Relaxed crystal structures

Ag16In7Ga8MoTe16Se16 (P2), relaxed in r2SCAN+rVV10:
{"group": "P2", "cell": {"a": 12.58, "b": 11.856, "c": 12.285, "beta": 90.21}, "sites": [["Mo", "1a", 0, 0.5045, 0], ["In", "1b", 0, 0.511, 0.5], ["In", "1c", 0.5, 0.5124, 0], ["In", "1d", 0.5, 0.5116, 0.5], ["In", "2e", 0.2494, 0.012, 0.2492], ["In", "2e", 0.2494, 0.0125, 0.7501], ["Ag", "1a", 0, 0.0009, 0], ["Ag", "1b", 0, -0.0022, 0.5], ["Ag", "1c", 0.5, 0.0012, 0], ["Ag", "1d", 0.5, -0.0014, 0.5], ["Ag", "2e", 0.2466, 0.5033, 0.2484], ["Ag", "2e", 0.2527, 0.5003, 0.7517], ["Ag", "2e", 0.0031, 0.7753, 0.246], ["Ag", "2e", 0.4999, 0.7813, 0.251], ["Ag", "2e", 0.2435, 0.2864, -0.0047], ["Ag", "2e", 0.2522, 0.2778, 0.5004], ["Ga", "2e", 0.0008, 0.2746, 0.2513], ["Ga", "2e", 0.499, 0.2736, 0.2474], ["Ga", "2e", 0.2475, 0.7729, 0.0004], ["Ga", "2e", 0.2484, 0.7722, 0.5], ["Te", "2e", 0.1182, 0.1493, 0.1249], ["Te", "2e", 0.6206, 0.1501, 0.1232], ["Te", "2e", 0.1175, 0.1477, 0.6245], ["Te", "2e", 0.6167, 0.1465, 0.6266], ["Te", "2e", 0.1242, 0.6376, 0.1135], ["Te", "2e", 0.6315, 0.6492, 0.1244], ["Te", "2e", 0.1314, 0.6464, 0.626], ["Te", "2e", 0.6329, 0.6475, 0.6255], ["Se", "2e", 0.1149, 0.3861, 0.3699], ["Se", "2e", 0.6121, 0.3855, 0.3674], ["Se", "2e", 0.1051, 0.3966, 0.87], ["Se", "2e", 0.6148, 0.3874, 0.8695], ["Se", "2e", 0.1359, 0.8841, 0.3794], ["Se", "2e", 0.6386, 0.8864, 0.3824], ["Se", "2e", 0.1359, 0.8866, 0.8806], ["Se", "2e", 0.638, 0.8861, 0.882]]}

Ag15In8Ga8MoTe16Se16 (P2), relaxed in r2SCAN+rVV10:
{"group": "P2", "cell": {"a": 12.686, "b": 11.858, "c": 12.269, "beta": 90.16}, "sites": [["Mo", "1a", 0, -0.0253, 0], ["In", "1a", 0, 0.5124, 0], ["In", "1b", 0, 0.5135, 0.5], ["In", "1c", 0.5, 0.5094, 0], ["In", "1d", 0.5, 0.5125, 0.5], ["In", "2e", 0.2509, 0.0126, 0.2489], ["In", "2e", 0.2556, 0.0155, 0.7458], ["Ag", "1b", 0, -0.0016, 0.5], ["Ag", "1c", 0.5, 0.0016, 0], ["Ag", "1d", 0.5, 0.0034, 0.5], ["Ag", "2e", 0.2486, 0.4984, 0.2496], ["Ag", "2e", 0.2471, 0.5017, 0.7465], ["Ag", "2e", 0.003, 0.787, 0.2424], ["Ag", "2e", 0.4995, 0.7769, 0.2525], ["Ag", "2e", 0.2463, 0.2775, 0.0011], ["Ag", "2e", 0.2496, 0.2809, 0.502], ["Ga", "2e", 0, 0.2729, 0.249], ["Ga", "2e", 0.4989, 0.2749, 0.2496], ["Ga", "2e", 0.2558, 0.771, 0.0015], ["Ga", "2e", 0.2489, 0.7732, 0.5006], ["Te", "2e", 0.1133, 0.1415, 0.1217], ["Te", "2e", 0.6172, 0.1502, 0.1247], ["Te", "2e", 0.1173, 0.1472, 0.6252], ["Te", "2e", 0.6189, 0.1495, 0.6254], ["Te", "2e", 0.1333, 0.6477, 0.1237], ["Te", "2e", 0.6305, 0.6447, 0.1262], ["Te", "2e", 0.128, 0.6525, 0.6271], ["Te", "2e", 0.6344, 0.6459, 0.6238], ["Se", "2e", 0.1121, 0.3858, 0.3687], ["Se", "2e", 0.6122, 0.3876, 0.3675], ["Se", "2e", 0.1126, 0.3869, 0.8682], ["Se", "2e", 0.6148, 0.3852, 0.8692], ["Se", "2e", 0.1384, 0.8875, 0.3812], ["Se", "2e", 0.6351, 0.8854, 0.3837], ["Se", "2e", 0.1466, 0.8856, 0.8794], ["Se", "2e", 0.6344, 0.8862, 0.8802]]}
